Relaxed structures: Fm-3m Cu(111) on Fm-3m NbN(100)

5 cells of Cu(111) on 3 of NbN(100), with [1-21] along [001]; the film is strained by +4.7% and +0.8% in the plane and −1.7% along its normal. The learned potential PET-MAD placed the film on the substrate, for up to three pairs of terminations. DFT then relaxed up to 6 Å on each side of the interface, with the rest of the substrate held and the rest of the film rigid, and the same atoms of each slab alone.

The interface (30 Cu, 18 N and 18 Nb atoms), relaxed in r2SCAN+rVV10:
66
Lattice="3.1143 3.1143 0 -6.2286 3.1143 0 0 0 38.4" pbc="T T F"
N -6.221 3.116 7.453
N -3.106 3.116 7.453
N 0.008 3.116 7.453
Nb -1.551 1.558 7.728
Nb -4.666 4.672 7.728
Nb -1.551 4.672 7.728
Nb 0.001 0.001 9.65
Nb -3.113 3.116 9.65
Nb 0.001 3.116 9.65
N -1.556 1.559 9.838
N 1.558 1.559 9.838
N -1.556 4.673 9.838
N 0 0 12.004
Nb -1.557 1.557 12.004
Nb 1.557 1.557 12.004
N -3.114 3.114 12.004
N 0 3.114 12.004
Nb -1.557 4.671 12.004
Nb -3.013 3.325 14.139
N 1.438 1.493 14.152
N -1.519 1.596 14.236
Nb 0.034 3.171 14.191
N -1.378 4.82 14.19
Nb -3.135 6.092 14.197
Nb 1.614 1.666 16.353
N -0.09 2.99 16.353
N -3.112 3.124 16.352
N -6.12 3.16 16.413
Nb -1.505 4.641 16.389
Nb -1.627 1.453 16.499
Nb -3.016 3.067 18.526
Nb 0.142 3.221 18.514
N -4.607 4.657 18.5
Nb -0.126 0.097 18.593
N -1.533 4.715 18.589
N -1.463 1.686 18.743
Cu -1.143 4.548 20.786
Cu -1.657 1.961 20.862
Cu 0.824 2.612 21.093
Cu -3.594 3.896 21.068
Cu -6.053 3.251 21.2
Cu -3.126 2.403 22.935
Cu -0.678 3.08 22.946
Cu 1.841 3.732 23.065
Cu -4.96 4.339 23.101
Cu -2.464 4.91 23.054
Cu -0.18 1.681 25.032
Cu -4.514 2.892 25.026
Cu -2.051 3.495 25.016
Cu 0.419 4.144 25.015
Cu -3.891 5.415 25.042
Cu -1.598 2.099 27.032
Cu 0.893 2.722 27.032
Cu -5.958 3.345 27.032
Cu -3.467 3.968 27.032
Cu -0.975 4.591 27.032
Cu -1.161 0.669 29.029
Cu -3.03 2.537 29.029
Cu -0.539 3.16 29.029
Cu -4.899 4.406 29.029
Cu -2.407 5.029 29.029
Cu -0.098 1.733 31.011
Cu -4.458 2.979 31.011
Cu -1.967 3.602 31.011
Cu 0.525 4.224 31.011
Cu -3.835 5.47 31.011

The slab of Fm-3m NbN(100) alone (18 N and 18 Nb atoms), relaxed in r2SCAN+rVV10:
36
Lattice="3.1143 3.1143 0 -6.2286 3.1143 0 0 0 25.6" pbc="T T F"
N -6.221 3.116 7.16
N -3.106 3.116 7.16
N 0.008 3.116 7.16
Nb -1.551 1.558 7.435
Nb -4.666 4.672 7.435
Nb -1.551 4.672 7.435
Nb 0.001 0.001 9.357
Nb -3.113 3.116 9.357
Nb 0.001 3.116 9.357
N -1.556 1.559 9.545
N 1.558 1.559 9.545
N -1.556 4.673 9.545
N 0 0 11.711
Nb -1.557 1.557 11.711
Nb 1.557 1.557 11.711
N -3.114 3.114 11.711
N 0 3.114 11.711
Nb -1.557 4.671 11.711
Nb -3.212 2.946 13.837
Nb -6.183 3.099 13.842
N -1.465 1.599 13.937
N 1.554 1.58 13.945
Nb -0.011 3.263 13.853
N -1.72 4.545 13.956
N 0.021 0.053 16.05
N -0.107 3.025 16.073
N -3.093 3.175 16.069
Nb -1.663 1.491 16.155
Nb 1.571 1.609 16.188
Nb -1.526 4.709 16.167
Nb 0.039 3.094 18.148
Nb 3.057 3.1 18.133
Nb -3.211 3.143 18.152
N -1.596 1.59 18.439
N -1.586 4.642 18.439
N 1.509 1.545 18.554

The strained slab of Fm-3m Cu(111) alone (30 Cu atoms), relaxed in r2SCAN+rVV10:
30
Lattice="3.1143 3.1143 0 -6.2286 3.1143 0 0 0 23.04" pbc="T T F"
Cu -1.613 1.887 6.542
Cu 0.881 2.507 6.542
Cu -5.973 3.131 6.54
Cu -3.484 3.756 6.542
Cu -0.989 4.377 6.541
Cu -3.033 2.335 8.528
Cu -0.543 2.96 8.529
Cu 1.948 3.582 8.527
Cu -4.903 4.203 8.528
Cu -2.41 4.826 8.528
Cu -0.094 1.542 10.524
Cu -4.452 2.787 10.525
Cu -1.962 3.408 10.525
Cu 0.528 4.032 10.526
Cu -3.829 5.279 10.524
Cu -1.512 1.993 12.521
Cu 0.979 2.616 12.521
Cu -5.872 3.239 12.521
Cu -3.381 3.862 12.521
Cu -0.889 4.485 12.521
Cu -1.076 0.563 14.518
Cu -2.944 2.431 14.518
Cu -0.453 3.054 14.518
Cu -4.813 4.3 14.518
Cu -2.321 4.923 14.518
Cu -0.012 1.627 16.5
Cu -4.372 2.873 16.5
Cu -1.881 3.495 16.5
Cu 0.61 4.118 16.5
Cu -3.75 5.364 16.5
